Relaxed structures from a DFT study of these cases:
- a single Rh adatom on Si(111), with one H on each top Si atom
- a 2-atom Rh cluster on Si(111), with one H on each top Si atom
- a 3-atom Rh cluster on Si(111), with one H on each top Si atom

They can include metastable forms and reference structures, such as a clean host or a free molecule. Learned potentials proposed many of the starting structures, and made any amorphous part.

A slab (H18RhSi54, net moment 1 μB), relaxed in r2SCAN+rVV10 with the first 27 atoms held:
73
Lattice="11.531 0 0 -5.7655 9.9861 0 0 0 28.5" pbc="T T F"
H 1.922 1.11 2
H 5.766 1.11 2
H 9.609 1.11 2
H 0 4.438 2
H 3.844 4.438 2
H 7.687 4.438 2
H -1.922 7.767 2
H 1.922 7.767 2
H 5.766 7.767 2
Si 1.922 1.11 3.496
Si 5.766 1.11 3.496
Si 9.609 1.11 3.496
Si 0 4.438 3.496
Si 3.844 4.438 3.496
Si 7.687 4.438 3.496
Si -1.922 7.767 3.496
Si 1.922 7.767 3.496
Si 5.766 7.767 3.496
Si 0 0 4.28
Si 3.844 0 4.28
Si 7.687 0 4.28
Si -1.922 3.329 4.28
Si 1.922 3.329 4.28
Si 5.766 3.329 4.28
Si -3.844 6.657 4.28
Si 0 6.657 4.28
Si 3.844 6.657 4.28
Si -1.912 3.335 6.63
Si 1.907 3.336 6.632
Si 5.76 3.332 6.616
Si -3.837 6.664 6.628
Si -0.003 6.658 6.633
Si 3.829 6.669 6.633
Si -1.925 9.977 6.628
Si 1.921 9.973 6.629
Si 11.526 0.002 6.655
Si 3.833 2.22 7.384
Si 7.687 2.217 7.375
Si -1.923 5.551 7.434
Si 1.914 5.553 7.436
Si 5.759 5.558 7.383
Si -3.841 8.876 7.441
Si -0.003 8.876 7.432
Si -0.005 2.225 7.461
Si 3.836 8.88 7.469
Si 3.838 2.238 9.718
Si 7.637 2.234 9.703
Si 5.743 5.533 9.715
Si -0.049 2.254 9.827
Si -1.922 5.544 9.791
Si 1.912 5.562 9.792
Si -3.795 8.847 9.796
Si 0.007 8.876 9.788
Si 3.801 8.907 9.839
Si 5.741 1.119 10.517
Si 3.837 4.438 10.523
Si 7.665 4.44 10.513
Si 0.004 4.454 10.59
Si -1.895 7.757 10.587
Si 1.918 7.768 10.593
Rh 5.735 9.965 10.633
Si 2.034 1.126 10.663
Si 9.484 1.24 10.696
Si 5.869 7.629 10.694
H 5.749 1.169 12.011
H 3.877 4.418 12.016
H 7.622 4.411 12.006
H 2.296 1.246 12.136
H -0.005 4.491 12.084
H -1.886 7.753 12.081
H 1.87 7.752 12.086
H 9.228 1.433 12.16
H 5.938 7.312 12.158

A slab (H18RhSi54, net moment 0.5 μB), relaxed in r2SCAN+rVV10 with the first 27 atoms held:
73
Lattice="11.531 0 0 -5.7655 9.9861 0 0 0 28.5" pbc="T T F"
H 1.922 1.11 2
H 5.766 1.11 2
H 9.609 1.11 2
H 0 4.438 2
H 3.844 4.438 2
H 7.687 4.438 2
H -1.922 7.767 2
H 1.922 7.767 2
H 5.766 7.767 2
Si 1.922 1.11 3.496
Si 5.766 1.11 3.496
Si 9.609 1.11 3.496
Si 0 4.438 3.496
Si 3.844 4.438 3.496
Si 7.687 4.438 3.496
Si -1.922 7.767 3.496
Si 1.922 7.767 3.496
Si 5.766 7.767 3.496
Si 0 0 4.28
Si 3.844 0 4.28
Si 7.687 0 4.28
Si -1.922 3.329 4.28
Si 1.922 3.329 4.28
Si 5.766 3.329 4.28
Si -3.844 6.657 4.28
Si 0 6.657 4.28
Si 3.844 6.657 4.28
Si -1.909 3.333 6.626
Si 1.907 3.331 6.627
Si 5.761 3.332 6.611
Si -3.831 6.663 6.626
Si 0.002 6.656 6.63
Si 3.834 6.669 6.627
Si -1.92 9.973 6.626
Si 1.925 9.974 6.625
Si -5.763 9.984 6.656
Si 3.836 2.215 7.371
Si 7.689 2.218 7.365
Si -1.915 5.546 7.425
Si 1.922 5.548 7.421
Si 5.765 5.558 7.371
Si -3.831 8.87 7.443
Si 0.006 8.872 7.425
Si -0.002 2.219 7.457
Si 3.842 8.879 7.457
Si 3.832 2.235 9.7
Si 7.637 2.245 9.689
Si 5.742 5.545 9.7
Si -0.049 2.242 9.819
Si -1.908 5.533 9.779
Si 1.921 5.55 9.772
Si -3.771 8.833 9.8
Si 0.024 8.872 9.778
Si 3.804 8.908 9.819
Si 5.747 1.117 10.495
Si 3.846 4.433 10.503
Si 7.671 4.448 10.494
Si 0.023 4.435 10.575
Si -1.867 7.74 10.577
Si 1.944 7.753 10.575
Rh 5.764 9.972 10.599
Si 2.062 1.102 10.665
Si 9.472 1.197 10.656
Si 5.865 7.637 10.677
H 5.755 1.17 11.989
H 3.883 4.413 11.998
H 7.629 4.415 11.988
H 2.349 1.234 12.132
H 9.216 1.35 12.125
H 0.022 4.482 12.069
H 5.914 7.313 12.142
H -1.85 7.73 12.071
H 1.901 7.73 12.069

A slab (H18RhSi54, net moment 0.5 μB), relaxed in r2SCAN+rVV10 with the first 27 atoms held:
73
Lattice="11.531 0 0 -5.7655 9.9861 0 0 0 28.5" pbc="T T F"
H 1.922 1.11 2
H 5.766 1.11 2
H 9.609 1.11 2
H 0 4.438 2
H 3.844 4.438 2
H 7.687 4.438 2
H -1.922 7.767 2
H 1.922 7.767 2
H 5.766 7.767 2
Si 1.922 1.11 3.496
Si 5.766 1.11 3.496
Si 9.609 1.11 3.496
Si 0 4.438 3.496
Si 3.844 4.438 3.496
Si 7.687 4.438 3.496
Si -1.922 7.767 3.496
Si 1.922 7.767 3.496
Si 5.766 7.767 3.496
Si 0 0 4.28
Si 3.844 0 4.28
Si 7.687 0 4.28
Si -1.922 3.329 4.28
Si 1.922 3.329 4.28
Si 5.766 3.329 4.28
Si -3.844 6.657 4.28
Si 0 6.657 4.28
Si 3.844 6.657 4.28
Si -1.925 3.336 6.62
Si 1.919 3.331 6.626
Si 5.761 3.332 6.623
Si -3.834 6.655 6.626
Si 0.004 6.655 6.631
Si 3.84 6.659 6.626
Si -1.914 9.979 6.626
Si 1.914 9.985 6.62
Si -5.762 9.984 6.668
Si -0.008 2.241 7.426
Si 3.839 2.213 7.397
Si 7.687 2.219 7.394
Si -1.913 5.546 7.424
Si 1.925 5.546 7.417
Si 5.768 5.555 7.398
Si -3.814 8.86 7.435
Si 0.006 8.87 7.424
Si 3.821 8.873 7.426
Si 3.821 2.216 9.736
Si 7.672 2.228 9.731
Si 5.756 5.57 9.736
Si -0.05 2.302 9.781
Si -1.907 5.515 9.78
Si 1.944 5.534 9.768
Si -3.699 8.794 9.794
Si 0.035 8.879 9.78
Si 3.743 8.879 9.781
Rh -5.74 9.969 9.893
Si 5.758 1.12 10.511
Si 3.869 4.424 10.515
Si 7.674 4.44 10.511
Si 2.013 1.073 10.641
Si 9.535 1.151 10.633
Si 0.039 4.455 10.586
Si -1.822 7.708 10.597
Si 1.925 7.723 10.587
Si 5.842 7.707 10.643
H 5.763 1.141 12.007
H 3.877 4.419 12.011
H 7.659 4.425 12.007
H 2.168 1.19 12.122
H 9.392 1.235 12.116
H 0.035 4.473 12.08
H 5.82 7.512 12.124
H -1.822 7.708 12.09
H 1.908 7.717 12.08

A slab (H18RhSi54, net moment 0.5 μB), relaxed in PBEsol with the first 27 atoms held:
73
Lattice="11.531 0 0 -5.7655 9.9861 0 0 0 28.5" pbc="T T F"
H 1.922 1.11 2
H 5.766 1.11 2
H 9.609 1.11 2
H 0 4.438 2
H 3.844 4.438 2
H 7.687 4.438 2
H -1.922 7.767 2
H 1.922 7.767 2
H 5.766 7.767 2
Si 1.922 1.11 3.496
Si 5.766 1.11 3.496
Si 9.609 1.11 3.496
Si 0 4.438 3.496
Si 3.844 4.438 3.496
Si 7.687 4.438 3.496
Si -1.922 7.767 3.496
Si 1.922 7.767 3.496
Si 5.766 7.767 3.496
Si 0 0 4.28
Si 3.844 0 4.28
Si 7.687 0 4.28
Si -1.922 3.329 4.28
Si 1.922 3.329 4.28
Si 5.766 3.329 4.28
Si -3.844 6.657 4.28
Si 0 6.657 4.28
Si 3.844 6.657 4.28
Si -1.908 3.333 6.623
Si 1.905 3.332 6.624
Si 5.761 3.332 6.609
Si -3.831 6.664 6.623
Si 0.002 6.657 6.627
Si 3.832 6.67 6.624
Si -1.921 9.972 6.623
Si 1.924 9.972 6.623
Si -5.764 9.985 6.652
Si 3.835 2.215 7.362
Si 7.691 2.217 7.357
Si -1.915 5.546 7.42
Si 1.922 5.548 7.415
Si 5.765 5.558 7.362
Si -3.833 8.87 7.437
Si 0.005 8.872 7.42
Si -0.002 2.219 7.452
Si 3.843 8.879 7.453
Si 3.83 2.237 9.689
Si 7.636 2.245 9.68
Si 5.739 5.545 9.689
Si -0.047 2.243 9.811
Si -1.909 5.534 9.771
Si 1.919 5.551 9.764
Si -3.774 8.834 9.79
Si 0.023 8.872 9.771
Si 3.803 8.906 9.811
Si 5.745 1.117 10.482
Si 3.844 4.434 10.492
Si 7.669 4.45 10.48
Si 9.472 1.198 10.647
Si 0.021 4.435 10.565
Si -1.87 7.741 10.565
Si 1.941 7.753 10.565
Rh 5.763 9.973 10.591
Si 2.06 1.104 10.655
Si 5.86 7.638 10.667
H 5.753 1.172 11.988
H 3.883 4.412 11.998
H 7.625 4.415 11.986
H 2.354 1.233 12.133
H 9.21 1.355 12.126
H 0.018 4.486 12.07
H 5.914 7.309 12.142
H -1.853 7.73 12.071
H 1.894 7.73 12.071

A slab (H18RhSi54, net moment 0.5 μB), relaxed in rev-vdW-DF2 with the first 27 atoms held:
73
Lattice="11.531 0 0 -5.7655 9.9861 0 0 0 28.5" pbc="T T F"
H 1.922 1.11 2
H 5.766 1.11 2
H 9.609 1.11 2
H 0 4.438 2
H 3.844 4.438 2
H 7.687 4.438 2
H -1.922 7.767 2
H 1.922 7.767 2
H 5.766 7.767 2
Si 1.922 1.11 3.496
Si 5.766 1.11 3.496
Si 9.609 1.11 3.496
Si 0 4.438 3.496
Si 3.844 4.438 3.496
Si 7.687 4.438 3.496
Si -1.922 7.767 3.496
Si 1.922 7.767 3.496
Si 5.766 7.767 3.496
Si 0 0 4.28
Si 3.844 0 4.28
Si 7.687 0 4.28
Si -1.922 3.329 4.28
Si 1.922 3.329 4.28
Si 5.766 3.329 4.28
Si -3.844 6.657 4.28
Si 0 6.657 4.28
Si 3.844 6.657 4.28
Si -1.908 3.333 6.634
Si 1.905 3.332 6.635
Si 5.76 3.332 6.619
Si -3.831 6.664 6.634
Si 0.002 6.656 6.638
Si 3.832 6.67 6.635
Si -1.921 9.972 6.634
Si 1.925 9.972 6.633
Si -5.763 9.984 6.665
Si 3.835 2.215 7.385
Si 7.69 2.217 7.379
Si -1.915 5.546 7.442
Si 1.922 5.548 7.438
Si 5.765 5.559 7.385
Si 0.005 8.872 7.441
Si -0.002 2.219 7.475
Si -3.832 8.87 7.461
Si 3.843 8.879 7.476
Si 3.832 2.237 9.721
Si 7.635 2.246 9.71
Si 5.741 5.544 9.721
Si -0.048 2.244 9.844
Si -1.908 5.533 9.804
Si 1.92 5.55 9.797
Si -3.771 8.832 9.824
Si 0.024 8.871 9.803
Si 3.801 8.906 9.844
Si 5.746 1.117 10.524
Si 3.846 4.434 10.534
Si 7.67 4.448 10.523
Si 0.022 4.436 10.609
Si -1.868 7.739 10.61
Si 1.941 7.752 10.61
Rh 5.763 9.973 10.644
Si 2.066 1.104 10.702
Si 9.468 1.2 10.692
Si 5.864 7.633 10.714
H 5.754 1.172 12.029
H 3.884 4.412 12.039
H 7.627 4.414 12.028
H 0.02 4.484 12.114
H -1.852 7.73 12.114
H 1.896 7.73 12.114
H 2.361 1.235 12.177
H 9.203 1.36 12.168
H 5.917 7.301 12.186

A slab (H18Rh2Si54), relaxed in r2SCAN+rVV10 with the first 27 atoms held:
74
Lattice="11.531 0 0 -5.7655 9.9861 0 0 0 28.5" pbc="T T F"
H 1.922 1.11 2
H 5.766 1.11 2
H 9.609 1.11 2
H 0 4.438 2
H 3.844 4.438 2
H 7.687 4.438 2
H -1.922 7.767 2
H 1.922 7.767 2
H 5.766 7.767 2
Si 1.922 1.11 3.496
Si 5.766 1.11 3.496
Si 9.609 1.11 3.496
Si 0 4.438 3.496
Si 3.844 4.438 3.496
Si 7.687 4.438 3.496
Si -1.922 7.767 3.496
Si 1.922 7.767 3.496
Si 5.766 7.767 3.496
Si 0 0 4.28
Si 3.844 0 4.28
Si 7.687 0 4.28
Si -1.922 3.329 4.28
Si 1.922 3.329 4.28
Si 5.766 3.329 4.28
Si -3.844 6.657 4.28
Si 0 6.657 4.28
Si 3.844 6.657 4.28
Si 7.675 -0.001 6.64
Si -1.89 3.322 6.628
Si 1.895 3.327 6.615
Si 5.816 3.36 6.626
Si -0.007 6.676 6.648
Si 3.834 6.656 6.638
Si 7.675 6.659 6.64
Si -1.944 9.953 6.626
Si 5.75 9.979 6.643
Si 3.872 2.227 7.246
Si 7.725 2.221 7.427
Si -1.934 5.541 7.413
Si 1.911 5.54 7.426
Si 3.824 8.871 7.44
Si 0.003 2.195 7.488
Si 5.746 5.564 7.478
Si -3.872 8.872 7.457
Si -0.019 8.902 7.47
Si 3.453 2.397 9.478
Si 7.788 2.222 9.778
Si -1.964 5.521 9.755
Si 1.87 5.528 9.778
Si -3.871 8.831 9.818
Si 3.805 8.811 9.797
Si -0.067 8.917 9.835
Si -0.036 2.169 9.874
Si 5.75 5.533 9.867
Rh 5.659 3.095 10.013
Si 9.567 1.012 10.629
Si 1.93 1.056 10.582
Si -0.052 4.414 10.563
Si -1.944 7.718 10.556
Si 5.736 7.748 10.605
Si 1.848 7.754 10.557
Si 3.73 4.425 10.696
Si 7.725 4.399 10.667
Si 5.534 0.984 11.011
Rh 3.639 2.136 11.751
H 9.548 1.014 12.122
H -0.056 4.478 12.057
H 7.885 4.485 12.149
H -1.958 7.697 12.051
H 1.874 7.732 12.053
H 5.718 7.784 12.099
H 3.413 4.152 12.206
H 6.24 0.643 12.299
H 2.247 1.25 12.265

A slab (H18Rh2Si54), relaxed in r2SCAN+rVV10 with the first 27 atoms held:
74
Lattice="11.531 0 0 -5.7655 9.9861 0 0 0 28.5" pbc="T T F"
H 1.922 1.11 2
H 5.766 1.11 2
H 9.609 1.11 2
H 0 4.438 2
H 3.844 4.438 2
H 7.687 4.438 2
H -1.922 7.767 2
H 1.922 7.767 2
H 5.766 7.767 2
Si 1.922 1.11 3.496
Si 5.766 1.11 3.496
Si 9.609 1.11 3.496
Si 0 4.438 3.496
Si 3.844 4.438 3.496
Si 7.687 4.438 3.496
Si -1.922 7.767 3.496
Si 1.922 7.767 3.496
Si 5.766 7.767 3.496
Si 0 0 4.28
Si 3.844 0 4.28
Si 7.687 0 4.28
Si -1.922 3.329 4.28
Si 1.922 3.329 4.28
Si 5.766 3.329 4.28
Si -3.844 6.657 4.28
Si 0 6.657 4.28
Si 3.844 6.657 4.28
Si 7.681 0 6.635
Si -1.887 3.318 6.626
Si 1.911 3.324 6.618
Si 5.819 3.359 6.623
Si -0.001 6.673 6.64
Si 3.839 6.659 6.635
Si 7.677 6.66 6.634
Si -1.936 9.947 6.617
Si 5.758 9.981 6.64
Si 3.887 2.209 7.24
Si 7.722 2.219 7.418
Si -1.928 5.54 7.39
Si 1.919 5.543 7.413
Si -3.863 8.868 7.446
Si 3.833 8.874 7.43
Si 0.014 2.198 7.472
Si 5.755 5.561 7.465
Si -0.012 8.899 7.45
Si 3.457 2.4 9.457
Si -1.935 5.519 9.725
Si -0.015 2.173 9.849
Si 7.785 2.238 9.77
Si 1.872 5.577 9.759
Si -3.873 8.807 9.806
Si 3.802 8.835 9.784
Si -0.066 8.944 9.809
Si 5.772 5.539 9.853
Rh 5.708 3.151 10.143
Si 1.928 1.035 10.543
Si -0.025 4.417 10.535
Si -1.936 7.715 10.532
Si 1.844 7.789 10.538
Si 9.58 1.04 10.598
Si 5.713 7.737 10.596
Si 3.663 4.387 10.654
Si 7.747 4.436 10.673
Si 5.527 0.973 11.028
Rh 3.63 2.118 11.722
H -0.038 4.483 12.029
H -1.935 7.688 12.027
H 1.87 7.762 12.033
H 9.564 1.037 12.092
H 7.959 4.549 12.146
H 5.714 7.779 12.09
H 2.212 1.257 12.223
H 3.299 4.068 12.158
H 6.272 0.59 12.281

A slab (H18Rh2Si54), relaxed in r2SCAN+rVV10 with the first 27 atoms held:
74
Lattice="11.531 0 0 -5.7655 9.9861 0 0 0 28.5" pbc="T T F"
H 1.922 1.11 2
H 5.766 1.11 2
H 9.609 1.11 2
H 0 4.438 2
H 3.844 4.438 2
H 7.687 4.438 2
H -1.922 7.767 2
H 1.922 7.767 2
H 5.766 7.767 2
Si 1.922 1.11 3.496
Si 5.766 1.11 3.496
Si 9.609 1.11 3.496
Si 0 4.438 3.496
Si 3.844 4.438 3.496
Si 7.687 4.438 3.496
Si -1.922 7.767 3.496
Si 1.922 7.767 3.496
Si 5.766 7.767 3.496
Si 0 0 4.28
Si 3.844 0 4.28
Si 7.687 0 4.28
Si -1.922 3.329 4.28
Si 1.922 3.329 4.28
Si 5.766 3.329 4.28
Si -3.844 6.657 4.28
Si 0 6.657 4.28
Si 3.844 6.657 4.28
Si 11.525 0 6.635
Si 1.956 3.317 6.625
Si 5.755 3.324 6.618
Si -1.868 3.358 6.623
Si -0.011 6.659 6.633
Si 3.843 6.673 6.639
Si 7.684 6.658 6.635
Si 1.908 9.948 6.616
Si -1.929 9.98 6.64
Si 7.73 2.209 7.242
Si 0.034 2.219 7.418
Si 1.916 5.539 7.388
Si 5.763 5.543 7.412
Si -3.854 8.873 7.43
Si -0.019 8.867 7.445
Si 3.831 8.899 7.45
Si 3.857 2.197 7.471
Si -1.932 5.56 7.465
Si 7.301 2.397 9.459
Si 1.91 5.519 9.722
Si 0.096 2.236 9.77
Si 3.829 2.172 9.846
Si 5.715 5.579 9.758
Si -3.885 8.835 9.785
Si -0.032 8.804 9.805
Si 3.776 8.945 9.809
Si -1.915 5.537 9.851
Rh 9.554 3.154 10.158
Si 5.769 1.032 10.54
Si 3.82 4.417 10.533
Si 1.907 7.715 10.53
Si 5.687 7.79 10.537
Si 1.893 1.041 10.597
Si -1.976 7.734 10.596
Si 0.063 4.438 10.67
Si 7.502 4.383 10.651
Si 9.369 0.97 11.033
Rh 7.469 2.114 11.722
H 3.807 4.484 12.027
H 1.907 7.684 12.026
H 5.711 7.761 12.032
H 1.879 1.038 12.091
H 0.276 4.553 12.144
H -1.974 7.774 12.09
H 6.051 1.245 12.217
H 7.142 4.068 12.156
H 10.107 0.582 12.288

A slab (H18Rh2Si54), relaxed in PBEsol with the first 27 atoms held:
74
Lattice="11.531 0 0 -5.7655 9.9861 0 0 0 28.5" pbc="T T F"
H 1.922 1.11 2
H 5.766 1.11 2
H 9.609 1.11 2
H 0 4.438 2
H 3.844 4.438 2
H 7.687 4.438 2
H -1.922 7.767 2
H 1.922 7.767 2
H 5.766 7.767 2
Si 1.922 1.11 3.496
Si 5.766 1.11 3.496
Si 9.609 1.11 3.496
Si 0 4.438 3.496
Si 3.844 4.438 3.496
Si 7.687 4.438 3.496
Si -1.922 7.767 3.496
Si 1.922 7.767 3.496
Si 5.766 7.767 3.496
Si 0 0 4.28
Si 3.844 0 4.28
Si 7.687 0 4.28
Si -1.922 3.329 4.28
Si 1.922 3.329 4.28
Si 5.766 3.329 4.28
Si -3.844 6.657 4.28
Si 0 6.657 4.28
Si 3.844 6.657 4.28
Si 7.677 -0.001 6.629
Si -1.882 3.317 6.624
Si 1.922 3.318 6.62
Si 5.832 3.369 6.621
Si 0.004 6.666 6.638
Si 3.837 6.662 6.633
Si 7.68 6.666 6.629
Si -1.936 9.936 6.611
Si 5.755 9.984 6.637
Si 3.907 2.2 7.217
Si 7.724 2.218 7.409
Si -1.929 5.539 7.383
Si 1.925 5.537 7.416
Si -3.868 8.873 7.446
Si -0.012 8.891 7.439
Si 3.829 8.877 7.423
Si 0.018 2.198 7.471
Si 5.757 5.572 7.459
Si 3.4 2.448 9.409
Si -1.944 5.512 9.715
Si -0.026 2.171 9.843
Si 7.737 2.219 9.756
Si 1.865 5.575 9.762
Si 5.783 5.568 9.837
Si -3.875 8.812 9.804
Si 3.786 8.843 9.774
Si -0.079 8.961 9.791
Rh 5.672 3.205 10.111
Si 1.922 1.046 10.543
Si -0.034 4.414 10.525
Si -1.939 7.713 10.517
Si 1.827 7.799 10.525
Si 9.555 1.05 10.586
Si 5.7 7.757 10.591
Si 3.653 4.404 10.683
Si 7.732 4.428 10.659
Si 5.499 1.011 10.974
Rh 3.597 2.184 11.688
H -0.05 4.481 12.031
H -1.932 7.691 12.024
H 1.857 7.782 12.032
H 9.538 1.042 12.092
H 7.949 4.536 12.144
H 5.701 7.789 12.097
H 2.197 1.369 12.248
H 3.233 3.956 12.207
H 6.231 0.637 12.252

A slab (H18Rh2Si54), relaxed in rev-vdW-DF2 with the first 27 atoms held:
74
Lattice="11.531 0 0 -5.7655 9.9861 0 0 0 28.5" pbc="T T F"
H 1.922 1.11 2
H 5.766 1.11 2
H 9.609 1.11 2
H 0 4.438 2
H 3.844 4.438 2
H 7.687 4.438 2
H -1.922 7.767 2
H 1.922 7.767 2
H 5.766 7.767 2
Si 1.922 1.11 3.496
Si 5.766 1.11 3.496
Si 9.609 1.11 3.496
Si 0 4.438 3.496
Si 3.844 4.438 3.496
Si 7.687 4.438 3.496
Si -1.922 7.767 3.496
Si 1.922 7.767 3.496
Si 5.766 7.767 3.496
Si 0 0 4.28
Si 3.844 0 4.28
Si 7.687 0 4.28
Si -1.922 3.329 4.28
Si 1.922 3.329 4.28
Si 5.766 3.329 4.28
Si -3.844 6.657 4.28
Si 0 6.657 4.28
Si 3.844 6.657 4.28
Si 7.68 0 6.643
Si -1.885 3.317 6.632
Si 1.913 3.321 6.627
Si 5.822 3.361 6.634
Si 0 6.674 6.649
Si 3.839 6.658 6.643
Si 7.677 6.66 6.64
Si -1.937 9.947 6.625
Si 5.756 9.981 6.649
Si 3.89 2.209 7.262
Si 7.725 2.22 7.432
Si -1.929 5.539 7.402
Si 1.92 5.54 7.43
Si 3.831 8.873 7.446
Si 0.014 2.197 7.489
Si 5.755 5.563 7.482
Si -3.865 8.868 7.463
Si -0.013 8.9 7.468
Si 3.434 2.409 9.484
Si -1.936 5.514 9.742
Si 7.779 2.229 9.788
Si 1.865 5.576 9.782
Si -3.876 8.799 9.83
Si 3.797 8.831 9.808
Si -0.072 8.952 9.834
Si -0.022 2.169 9.873
Si 5.774 5.542 9.872
Rh 5.697 3.149 10.188
Si 1.913 1.024 10.581
Si 9.573 1.036 10.631
Si -0.029 4.414 10.565
Si -1.936 7.709 10.561
Si 5.708 7.736 10.631
Si 1.837 7.79 10.569
Si 3.655 4.397 10.704
Si 7.749 4.433 10.705
Si 5.517 0.968 11.08
Rh 3.605 2.119 11.776
H 9.556 1.036 12.135
H -0.045 4.483 12.07
H -1.937 7.678 12.067
H 1.866 7.76 12.074
H 5.71 7.774 12.135
H 3.266 4.074 12.213
H 7.966 4.548 12.188
H 6.281 0.576 12.33
H 2.179 1.25 12.281

A slab (H18Rh3Si54, net moment 1 μB), relaxed in r2SCAN+rVV10 with the first 27 atoms held:
75
Lattice="11.531 0 0 -5.7655 9.9861 0 0 0 28.5" pbc="T T F"
H 1.922 1.11 2
H 5.766 1.11 2
H 9.609 1.11 2
H 0 4.438 2
H 3.844 4.438 2
H 7.687 4.438 2
H -1.922 7.767 2
H 1.922 7.767 2
H 5.766 7.767 2
Si 1.922 1.11 3.496
Si 5.766 1.11 3.496
Si 9.609 1.11 3.496
Si 0 4.438 3.496
Si 3.844 4.438 3.496
Si 7.687 4.438 3.496
Si -1.922 7.767 3.496
Si 1.922 7.767 3.496
Si 5.766 7.767 3.496
Si 0 0 4.28
Si 3.844 0 4.28
Si 7.687 0 4.28
Si -1.922 3.329 4.28
Si 1.922 3.329 4.28
Si 5.766 3.329 4.28
Si -3.844 6.657 4.28
Si 0 6.657 4.28
Si 3.844 6.657 4.28
Si 7.708 -0.001 6.645
Si -1.906 3.323 6.643
Si 1.925 3.332 6.62
Si 5.753 3.297 6.626
Si -0.038 6.658 6.63
Si 3.785 6.709 6.589
Si -5.737 9.985 6.644
Si 7.685 6.645 6.663
Si -1.903 9.981 6.66
Si 5.668 5.549 7.286
Si 0.023 2.217 7.443
Si 7.694 2.224 7.417
Si 1.9 5.562 7.393
Si 3.824 2.224 7.477
Si -1.932 5.525 7.488
Si -3.822 8.874 7.47
Si 0.026 8.867 7.454
Si 3.874 8.894 7.465
Rh 4.168 4.344 9.13
Si 5.983 5.736 9.593
Si 2.153 5.457 9.706
Si 0.099 2.201 9.804
Si 7.778 2.178 9.757
Si 0.121 8.701 9.821
Si -3.716 8.919 9.841
Si 3.922 8.876 9.842
Si 3.96 2.156 9.889
Si -1.786 5.49 9.872
Si 5.866 0.939 10.448
Si 7.699 4.469 10.414
Si 5.898 7.818 10.539
Si 2.018 1.127 10.642
Si 9.691 1.118 10.577
Si 0.208 4.418 10.56
Si 2.072 7.632 10.569
Si -1.848 7.717 10.611
Rh 6.008 3.114 11.378
Si 4.238 4.569 11.398
H 5.925 1.331 12.024
Rh 6.129 5.782 11.952
H 1.927 1.096 12.135
H 9.651 1.15 12.071
H 0.217 4.413 12.057
H 2.033 7.626 12.065
H -1.847 7.748 12.107
H 5.936 7.535 12.166
H 3.16 4.775 12.414
H 6.3 4.083 12.735

A slab (H18Rh3Si54), relaxed in r2SCAN+rVV10 with the first 27 atoms held:
75
Lattice="11.531 0 0 -5.7655 9.9861 0 0 0 28.5" pbc="T T F"
H 1.922 1.11 2
H 5.766 1.11 2
H 9.609 1.11 2
H 0 4.438 2
H 3.844 4.438 2
H 7.687 4.438 2
H -1.922 7.767 2
H 1.922 7.767 2
H 5.766 7.767 2
Si 1.922 1.11 3.496
Si 5.766 1.11 3.496
Si 9.609 1.11 3.496
Si 0 4.438 3.496
Si 3.844 4.438 3.496
Si 7.687 4.438 3.496
Si -1.922 7.767 3.496
Si 1.922 7.767 3.496
Si 5.766 7.767 3.496
Si 0 0 4.28
Si 3.844 0 4.28
Si 7.687 0 4.28
Si -1.922 3.329 4.28
Si 1.922 3.329 4.28
Si 5.766 3.329 4.28
Si -3.844 6.657 4.28
Si 0 6.657 4.28
Si 3.844 6.657 4.28
Si 0.018 0.02 6.611
Si -1.924 3.348 6.633
Si 1.895 3.344 6.622
Si 5.797 3.328 6.616
Si 3.829 6.636 6.62
Si -0.019 6.654 6.637
Si 7.663 6.667 6.643
Si -1.908 9.957 6.624
Si 7.681 0.006 6.653
Si 3.844 2.221 7.284
Si 3.868 8.872 7.346
Si -0.02 2.225 7.436
Si 5.739 5.536 7.432
Si -1.95 5.564 7.446
Si 1.9 5.553 7.443
Si -3.851 8.893 7.44
Si 7.714 2.223 7.453
Si 0.012 8.857 7.461
Si 3.935 2.201 9.577
Si 4.31 8.663 9.636
Si 0 2.253 9.787
Si 7.706 2.291 9.81
Si 1.838 5.524 9.797
Si 5.61 5.537 9.774
Si -2.012 5.604 9.805
Si -0.037 8.844 9.82
Si -3.902 9.007 9.783
Si 5.79 1.113 10.497
Si 2.045 1.273 10.526
Si 3.726 4.284 10.564
Si -0.104 4.451 10.569
Si 7.562 4.534 10.56
Si -2.045 7.833 10.564
Rh 11.507 0.027 10.805
Rh 3.839 6.727 10.775
Si 1.524 7.596 11.116
Si 9.484 1.456 11.165
Rh 3.2 9.175 11.603
H 5.661 1.194 11.983
H 2.259 1.363 12.01
H 3.758 4.012 12.037
Si 5.254 8.068 12.018
H -0.051 4.428 12.059
H 7.572 4.516 12.054
H -2.034 7.829 12.058
H 8.323 0.589 12.218
H 9.585 2.526 12.205
H 0.636 7.009 12.174
